Relaxed crystal structures

Al (Immm), relaxed in r2SCAN:
{"group": "Immm", "cell": {"a": 19.703, "b": 27.906, "c": 2.805}, "sites": [["Al", "4e", 0.2072, 0, 0], ["Al", "4e", 0.3549, 0, 0], ["Al", "2b", 0, 0.5, 0.5], ["Al", "8n", 0.3594, 0.4289, 0], ["Al", "8n", 0.2161, 0.4292, 0], ["Al", "8n", 0.0719, 0.429, 0], ["Al", "8n", 0.0692, 0.1395, 0], ["Al", "8n", 0.2142, 0.143, 0], ["Al", "8n", 0.3566, 0.1425, 0], ["Al", "4h", 0, 0.357, 0.5], ["Al", "4h", 0, 0.2134, 0.5], ["Al", "8n", 0.3587, 0.2871, 0], ["Al", "8n", 0.2141, 0.2854, 0], ["Al", "8n", 0.0714, 0.2855, 0]]}

Al (P-3m1), relaxed in r2SCAN:
{"group": "P-3m1", "cell": {"a": 5.626, "c": 27.313}, "sites": [["Al", "1a", 0, 0, 0], ["Al", "2d", "1/3", "2/3", 0.0738], ["Al", "6i", 0.8292, 0.1708, 0.0764], ["Al", "2d", "1/3", "2/3", 0.8372], ["Al", "6i", 0.167, 0.833, 0.1606], ["Al", "2c", 0, 0, 0.2455], ["Al", "6i", 0.4994, 0.5006, 0.2462], ["Al", "2d", "1/3", "2/3", 0.331], ["Al", "6i", 0.8336, 0.1664, 0.3307], ["Al", "2d", "1/3", "2/3", 0.5848], ["Al", "6i", 0.1667, 0.8333, 0.4154], ["Al", "1b", 0, 0, 0.5], ["Al", "3f", 0.5, 0, 0.5]]}

Al (P-3m1), relaxed in r2SCAN:
{"group": "P-3m1", "cell": {"a": 8.485, "c": 19.043}, "sites": [["Al", "1a", 0, 0, 0], ["Al", "6i", 0.1256, 0.8744, 0.0878], ["Al", "6i", 0.4447, 0.5553, 0.0638], ["Al", "6i", 0.7803, 0.2197, 0.0638], ["Al", "6i", 0.887, 0.113, 0.1995], ["Al", "6i", 0.5554, 0.4446, 0.1909], ["Al", "6i", 0.226, 0.774, 0.2013], ["Al", "2c", 0, 0, 0.3185], ["Al", "2d", "1/3", "2/3", 0.3221], ["Al", "2d", "1/3", "2/3", 0.6852], ["Al", "12j", 0.3351, 0.0008, 0.3184], ["Al", "6i", 0.1113, 0.8887, 0.4393], ["Al", "6i", 0.4447, 0.5553, 0.4401], ["Al", "6i", 0.7774, 0.2226, 0.4391]]}

Al (P-3m1), no spin, relaxed in r2SCAN:
{"group": "P-3m1", "cell": {"a": 8.413, "c": 22.801}, "sites": [["Al", "2c", 0, 0, 0.0555], ["Al", "6i", 0.1172, 0.8828, 0.142], ["Al", "6i", 0.4448, 0.5552, 0.1442], ["Al", "6i", 0.7769, 0.2231, 0.1428], ["Al", "6i", 0.8892, 0.1108, 0.2437], ["Al", "6i", 0.5557, 0.4443, 0.2464], ["Al", "6i", 0.2224, 0.7776, 0.2463], ["Al", "2c", 0, 0, 0.3465], ["Al", "2d", "1/3", "2/3", 0.3478], ["Al", "2d", "1/3", "2/3", 0.6524], ["Al", "12j", 0.333, 0.0003, 0.3473], ["Al", "6i", 0.1111, 0.8889, 0.4492], ["Al", "6i", 0.4449, 0.5551, 0.4493], ["Al", "6i", 0.7776, 0.2224, 0.4492]]}

Al (Cm), relaxed in r2SCAN:
{"group": "Cm", "cell": {"a": 34.098, "b": 2.802, "c": 29.699, "beta": 93.25}, "sites": [["Al", "2a", 0.0442, 0, 0.9279], ["Al", "2a", 0.092, 0, 0.857], ["Al", "2a", 0.5177, 0, 0.8547], ["Al", "2a", -0.0036, 0, -0.0014], ["Al", "2a", 0.1439, 0, -0.0019], ["Al", "2a", 0.2846, 0, -0.0021], ["Al", "2a", 0.4258, 0, -0.0009], ["Al", "2a", 0.5733, 0, 0.0007], ["Al", "2a", 0.7142, 0, -0.002], ["Al", "2a", 0.8552, 0, -0.0019], ["Al", "2a", 0.0989, 0, 0.0784], ["Al", "2a", 0.2413, 0, 0.0774], ["Al", "2a", 0.3835, 0, 0.0775], ["Al", "2a", 0.5267, 0, 0.0766], ["Al", "2a", 0.6702, 0, 0.0776], ["Al", "2a", 0.8124, 0, 0.0772], ["Al", "2a", 0.9549, 0, 0.0782], ["Al", "2a", 0.0546, 0, 0.1556], ["Al", "2a", 0.1976, 0, 0.1559], ["Al", "2a", 0.3401, 0, 0.1556], ["Al", "2a", 0.4833, 0, 0.1556], ["Al", "2a", 0.6263, 0, 0.1562], ["Al", "2a", 0.7688, 0, 0.1557], ["Al", "2a", 0.9116, 0, 0.1557], ["Al", "2a", 0.0109, 0, 0.2341], ["Al", "2a", 0.1538, 0, 0.2344], ["Al", "2a", 0.2966, 0, 0.2341], ["Al", "2a", 0.4396, 0, 0.234], ["Al", "2a", 0.5824, 0, 0.2341], ["Al", "2a", 0.7252, 0, 0.2343], ["Al", "2a", 0.868, 0, 0.234], ["Al", "2a", 0.11, 0, 0.3125], ["Al", "2a", 0.2528, 0, 0.3124], ["Al", "2a", 0.3956, 0, 0.3123], ["Al", "2a", 0.5386, 0, 0.3123], ["Al", "2a", 0.6814, 0, 0.3127], ["Al", "2a", 0.8242, 0, 0.3123], ["Al", "2a", 0.9671, 0, 0.3123], ["Al", "2a", 0.0662, 0, 0.3905], ["Al", "2a", 0.209, 0, 0.3906], ["Al", "2a", 0.3518, 0, 0.3904], ["Al", "2a", 0.4948, 0, 0.3903], ["Al", "2a", 0.6376, 0, 0.3907], ["Al", "2a", 0.7805, 0, 0.3906], ["Al", "2a", 0.9233, 0, 0.3903], ["Al", "2a", 0.0224, 0, 0.4687], ["Al", "2a", 0.1653, 0, 0.4688], ["Al", "2a", 0.3081, 0, 0.4686], ["Al", "2a", 0.4509, 0, 0.4684], ["Al", "2a", 0.5938, 0, 0.4687], ["Al", "2a", 0.7367, 0, 0.4687], ["Al", "2a", 0.8795, 0, 0.4684], ["Al", "2a", 0.1215, 0, 0.5469], ["Al", "2a", 0.2644, 0, 0.5469], ["Al", "2a", 0.4072, 0, 0.5465], ["Al", "2a", 0.5502, 0, 0.5471], ["Al", "2a", 0.693, 0, 0.5471], ["Al", "2a", 0.8358, 0, 0.5466], ["Al", "2a", 0.9786, 0, 0.5466], ["Al", "2a", 0.0779, 0, 0.6257], ["Al", "2a", 0.2207, 0, 0.6255], ["Al", "2a", 0.3634, 0, 0.6249], ["Al", "2a", 0.5063, 0, 0.6248], ["Al", "2a", 0.6492, 0, 0.6253], ["Al", "2a", 0.7921, 0, 0.6253], ["Al", "2a", 0.9348, 0, 0.6248], ["Al", "2a", 0.0336, 0, 0.7032], ["Al", "2a", 0.1776, 0, 0.703], ["Al", "2a", 0.3196, 0, 0.7036], ["Al", "2a", 0.4619, 0, 0.7029], ["Al", "2a", 0.6064, 0, 0.7043], ["Al", "2a", 0.7487, 0, 0.7037], ["Al", "2a", 0.8904, 0, 0.7029], ["Al", "2a", 0.1358, 0, 0.7837], ["Al", "2a", 0.2764, 0, 0.7832], ["Al", "2a", 0.4165, 0, 0.7819], ["Al", "2a", 0.5618, 0, 0.7798], ["Al", "2a", 0.7059, 0, 0.7823], ["Al", "2a", 0.8466, 0, 0.7829], ["Al", "2a", 0.987, 0, 0.7817]]}

Al (Pm), no spin, relaxed in r2SCAN:
{"group": "Pm", "cell": {"a": 19.466, "b": 2.81, "c": 25.24, "beta": 93.83}, "sites": [["Al", "1a", 0.1595, 0, 0.914], ["Al", "1b", 0.2883, 0.5, 0.9129], ["Al", "1a", 0.0681, 0, 0.8265], ["Al", "1b", 0.1944, 0.5, 0.8234], ["Al", "1a", 0.3221, 0, 0.8252], ["Al", "1a", -0.0031, 0, 0.0001], ["Al", "1b", 0.1206, 0.5, 0.0007], ["Al", "1a", 0.2511, 0, 0.0039], ["Al", "1b", 0.3801, 0.5, -0.0004], ["Al", "1a", 0.5036, 0, 0.0004], ["Al", "1b", 0.627, 0.5, 0.0005], ["Al", "1a", 0.7506, 0, 0.0005], ["Al", "1b", 0.8738, 0.5, 0.0003], ["Al", "1a", 0.0909, 0, 0.0932], ["Al", "1b", 0.216, 0.5, 0.0935], ["Al", "1a", 0.3428, 0, 0.0925], ["Al", "1b", 0.4678, 0.5, 0.0935], ["Al", "1a", 0.5926, 0, 0.0933], ["Al", "1b", 0.7171, 0.5, 0.0935], ["Al", "1a", 0.8416, 0, 0.0934], ["Al", "1b", 0.9661, 0.5, 0.0934], ["Al", "1b", 0.0579, 0.5, 0.185], ["Al", "1a", 0.183, 0, 0.1852], ["Al", "1b", 0.308, 0.5, 0.1845], ["Al", "1a", 0.4328, 0, 0.1849], ["Al", "1b", 0.558, 0.5, 0.1849], ["Al", "1a", 0.6831, 0, 0.1851], ["Al", "1b", 0.8082, 0.5, 0.1851], ["Al", "1a", 0.933, 0, 0.1852], ["Al", "1a", 0.0246, 0, 0.2771], ["Al", "1b", 0.1496, 0.5, 0.277], ["Al", "1a", 0.2743, 0, 0.2766], ["Al", "1b", 0.3992, 0.5, 0.2769], ["Al", "1a", 0.5242, 0, 0.277], ["Al", "1b", 0.6493, 0.5, 0.2772], ["Al", "1a", 0.7745, 0, 0.2772], ["Al", "1b", 0.8996, 0.5, 0.2773], ["Al", "1a", 0.1158, 0, 0.369], ["Al", "1b", 0.2405, 0.5, 0.3687], ["Al", "1a", 0.3653, 0, 0.3686], ["Al", "1b", 0.4904, 0.5, 0.3686], ["Al", "1a", 0.6156, 0, 0.3688], ["Al", "1b", 0.7406, 0.5, 0.3688], ["Al", "1a", 0.8657, 0, 0.369], ["Al", "1b", 0.9909, 0.5, 0.3691], ["Al", "1b", 0.0818, 0.5, 0.4611], ["Al", "1a", 0.2067, 0, 0.4607], ["Al", "1b", 0.3314, 0.5, 0.4604], ["Al", "1a", 0.4566, 0, 0.4604], ["Al", "1b", 0.5815, 0.5, 0.4604], ["Al", "1a", 0.7068, 0, 0.4603], ["Al", "1b", 0.8319, 0.5, 0.4607], ["Al", "1a", 0.9569, 0, 0.4606], ["Al", "1a", 0.0477, 0, 0.5531], ["Al", "1b", 0.1732, 0.5, 0.5526], ["Al", "1a", 0.2979, 0, 0.5523], ["Al", "1b", 0.423, 0.5, 0.5526], ["Al", "1a", 0.5477, 0, 0.5524], ["Al", "1b", 0.6727, 0.5, 0.5524], ["Al", "1a", 0.798, 0, 0.5526], ["Al", "1b", 0.9232, 0.5, 0.5528], ["Al", "1a", 0.139, 0, 0.6436], ["Al", "1b", 0.2657, 0.5, 0.644], ["Al", "1a", 0.3902, 0, 0.6447], ["Al", "1b", 0.5147, 0.5, 0.6441], ["Al", "1a", 0.639, 0, 0.644], ["Al", "1b", 0.7632, 0.5, 0.6439], ["Al", "1a", 0.8881, 0, 0.6441], ["Al", "1b", 0.0127, 0.5, 0.6459], ["Al", "1b", 0.1043, 0.5, 0.7348], ["Al", "1a", 0.2318, 0, 0.7338], ["Al", "1b", 0.3617, 0.5, 0.7386], ["Al", "1a", 0.4844, 0, 0.737], ["Al", "1b", 0.607, 0.5, 0.7371], ["Al", "1a", 0.7297, 0, 0.7371], ["Al", "1b", 0.8525, 0.5, 0.7366], ["Al", "1a", 0.9759, 0, 0.7393]]}

Al (Pm), relaxed in r2SCAN:
{"group": "Pm", "cell": {"a": 19.466, "b": 2.81, "c": 25.24, "beta": 93.83}, "sites": [["Al", "1a", 0.1595, 0, 0.914], ["Al", "1b", 0.2883, 0.5, 0.9129], ["Al", "1a", 0.0681, 0, 0.8265], ["Al", "1b", 0.1944, 0.5, 0.8234], ["Al", "1a", 0.3221, 0, 0.8252], ["Al", "1a", -0.0031, 0, 0.0001], ["Al", "1b", 0.1206, 0.5, 0.0007], ["Al", "1a", 0.2511, 0, 0.0039], ["Al", "1b", 0.3801, 0.5, -0.0004], ["Al", "1a", 0.5036, 0, 0.0004], ["Al", "1b", 0.627, 0.5, 0.0005], ["Al", "1a", 0.7506, 0, 0.0005], ["Al", "1b", 0.8738, 0.5, 0.0003], ["Al", "1a", 0.0909, 0, 0.0932], ["Al", "1b", 0.216, 0.5, 0.0935], ["Al", "1a", 0.3428, 0, 0.0925], ["Al", "1b", 0.4678, 0.5, 0.0935], ["Al", "1a", 0.5926, 0, 0.0933], ["Al", "1b", 0.7171, 0.5, 0.0935], ["Al", "1a", 0.8416, 0, 0.0934], ["Al", "1b", 0.9661, 0.5, 0.0934], ["Al", "1b", 0.0579, 0.5, 0.185], ["Al", "1a", 0.183, 0, 0.1852], ["Al", "1b", 0.308, 0.5, 0.1845], ["Al", "1a", 0.4328, 0, 0.1849], ["Al", "1b", 0.558, 0.5, 0.1849], ["Al", "1a", 0.6831, 0, 0.1851], ["Al", "1b", 0.8082, 0.5, 0.1851], ["Al", "1a", 0.933, 0, 0.1852], ["Al", "1a", 0.0246, 0, 0.277], ["Al", "1b", 0.1496, 0.5, 0.277], ["Al", "1a", 0.2743, 0, 0.2766], ["Al", "1b", 0.3991, 0.5, 0.2769], ["Al", "1a", 0.5242, 0, 0.277], ["Al", "1b", 0.6493, 0.5, 0.2772], ["Al", "1a", 0.7745, 0, 0.2772], ["Al", "1b", 0.8996, 0.5, 0.2773], ["Al", "1a", 0.1158, 0, 0.369], ["Al", "1b", 0.2405, 0.5, 0.3687], ["Al", "1a", 0.3653, 0, 0.3686], ["Al", "1b", 0.4904, 0.5, 0.3686], ["Al", "1a", 0.6156, 0, 0.3688], ["Al", "1b", 0.7406, 0.5, 0.3688], ["Al", "1a", 0.8657, 0, 0.369], ["Al", "1b", 0.9909, 0.5, 0.3691], ["Al", "1b", 0.0818, 0.5, 0.4611], ["Al", "1a", 0.2067, 0, 0.4607], ["Al", "1b", 0.3314, 0.5, 0.4605], ["Al", "1a", 0.4566, 0, 0.4604], ["Al", "1b", 0.5815, 0.5, 0.4604], ["Al", "1a", 0.7068, 0, 0.4603], ["Al", "1b", 0.8319, 0.5, 0.4607], ["Al", "1a", 0.9569, 0, 0.4606], ["Al", "1a", 0.0477, 0, 0.5531], ["Al", "1b", 0.1732, 0.5, 0.5526], ["Al", "1a", 0.2979, 0, 0.5523], ["Al", "1b", 0.423, 0.5, 0.5526], ["Al", "1a", 0.5477, 0, 0.5524], ["Al", "1b", 0.6727, 0.5, 0.5524], ["Al", "1a", 0.798, 0, 0.5526], ["Al", "1b", 0.9232, 0.5, 0.5528], ["Al", "1a", 0.139, 0, 0.6436], ["Al", "1b", 0.2657, 0.5, 0.644], ["Al", "1a", 0.3902, 0, 0.6447], ["Al", "1b", 0.5147, 0.5, 0.6441], ["Al", "1a", 0.639, 0, 0.644], ["Al", "1b", 0.7632, 0.5, 0.6439], ["Al", "1a", 0.8881, 0, 0.6441], ["Al", "1b", 0.0127, 0.5, 0.6459], ["Al", "1b", 0.1043, 0.5, 0.7348], ["Al", "1a", 0.2318, 0, 0.7338], ["Al", "1b", 0.3617, 0.5, 0.7386], ["Al", "1a", 0.4845, 0, 0.737], ["Al", "1b", 0.607, 0.5, 0.7371], ["Al", "1a", 0.7297, 0, 0.7371], ["Al", "1b", 0.8525, 0.5, 0.7366], ["Al", "1a", 0.9759, 0, 0.7393]]}

Al (Pm), relaxed in r2SCAN:
{"group": "Pm", "cell": {"a": 19.332, "b": 2.819, "c": 23.985, "beta": 91.44}, "sites": [["Al", "1b", 0.2845, 0.5, 0.915], ["Al", "1a", 0.0554, 0, 0.8585], ["Al", "1b", 0.1787, 0.5, 0.8425], ["Al", "1a", 0.3215, 0, 0.8282], ["Al", "1b", 0.4343, 0.5, 0.8848], ["Al", "1a", 0.0063, 0, -0.0329], ["Al", "1b", 0.1323, 0.5, -0.0466], ["Al", "1a", 0.2461, 0, 0.0022], ["Al", "1b", 0.3835, 0.5, -0.007], ["Al", "1a", 0.5081, 0, -0.0263], ["Al", "1b", 0.6349, 0.5, -0.0214], ["Al", "1a", 0.7598, 0, -0.0225], ["Al", "1b", 0.8833, 0.5, -0.0245], ["Al", "1a", 0.102, 0, 0.0611], ["Al", "1b", 0.2205, 0.5, 0.0933], ["Al", "1a", 0.3485, 0, 0.087], ["Al", "1b", 0.4765, 0.5, 0.0796], ["Al", "1a", 0.5997, 0, 0.0767], ["Al", "1b", 0.7251, 0.5, 0.076], ["Al", "1a", 0.8508, 0, 0.0744], ["Al", "1b", 0.9768, 0.5, 0.0702], ["Al", "1b", 0.0635, 0.5, 0.1667], ["Al", "1a", 0.1849, 0, 0.1836], ["Al", "1b", 0.313, 0.5, 0.1818], ["Al", "1a", 0.4392, 0, 0.1778], ["Al", "1b", 0.564, 0.5, 0.1755], ["Al", "1a", 0.688, 0, 0.1735], ["Al", "1b", 0.8132, 0.5, 0.1721], ["Al", "1a", 0.9386, 0, 0.1697], ["Al", "1a", 0.023, 0, 0.2677], ["Al", "1b", 0.1463, 0.5, 0.2752], ["Al", "1a", 0.2741, 0, 0.2757], ["Al", "1b", 0.4011, 0.5, 0.2744], ["Al", "1a", 0.5266, 0, 0.2731], ["Al", "1b", 0.6508, 0.5, 0.2724], ["Al", "1a", 0.7747, 0, 0.2709], ["Al", "1b", 0.8991, 0.5, 0.269], ["Al", "1a", 0.1074, 0, 0.3692], ["Al", "1b", 0.2342, 0.5, 0.3694], ["Al", "1a", 0.3619, 0, 0.3693], ["Al", "1b", 0.4883, 0.5, 0.369], ["Al", "1a", 0.6124, 0, 0.3706], ["Al", "1b", 0.7363, 0.5, 0.3695], ["Al", "1a", 0.86, 0, 0.3679], ["Al", "1b", 0.9838, 0.5, 0.3668], ["Al", "1b", 0.069, 0.5, 0.4655], ["Al", "1a", 0.1945, 0, 0.4638], ["Al", "1b", 0.3219, 0.5, 0.4632], ["Al", "1a", 0.4498, 0, 0.4635], ["Al", "1b", 0.5732, 0.5, 0.469], ["Al", "1a", 0.6977, 0, 0.4678], ["Al", "1b", 0.8217, 0.5, 0.4666], ["Al", "1a", 0.9454, 0, 0.4654], ["Al", "1a", 0.0316, 0, 0.5635], ["Al", "1b", 0.1566, 0.5, 0.56], ["Al", "1a", 0.2822, 0, 0.5568], ["Al", "1b", 0.4108, 0.5, 0.5558], ["Al", "1a", 0.533, 0, 0.5688], ["Al", "1b", 0.6582, 0.5, 0.5666], ["Al", "1a", 0.7832, 0, 0.5656], ["Al", "1b", 0.9078, 0.5, 0.5644], ["Al", "1a", 0.1203, 0, 0.6576], ["Al", "1b", 0.2465, 0.5, 0.6522], ["Al", "1a", 0.373, 0, 0.6459], ["Al", "1b", 0.4922, 0.5, 0.6716], ["Al", "1a", 0.619, 0, 0.6645], ["Al", "1b", 0.7447, 0.5, 0.6628], ["Al", "1a", 0.8704, 0, 0.6627], ["Al", "1b", -0.0056, 0.5, 0.6629], ["Al", "1b", 0.0843, 0.5, 0.7554], ["Al", "1a", 0.2149, 0, 0.7478], ["Al", "1b", 0.3488, 0.5, 0.7377], ["Al", "1a", 0.4645, 0, 0.7834], ["Al", "1b", 0.5856, 0.5, 0.7645], ["Al", "1a", 0.7087, 0, 0.7613], ["Al", "1b", 0.8329, 0.5, 0.7606], ["Al", "1a", 0.9578, 0, 0.7653]]}
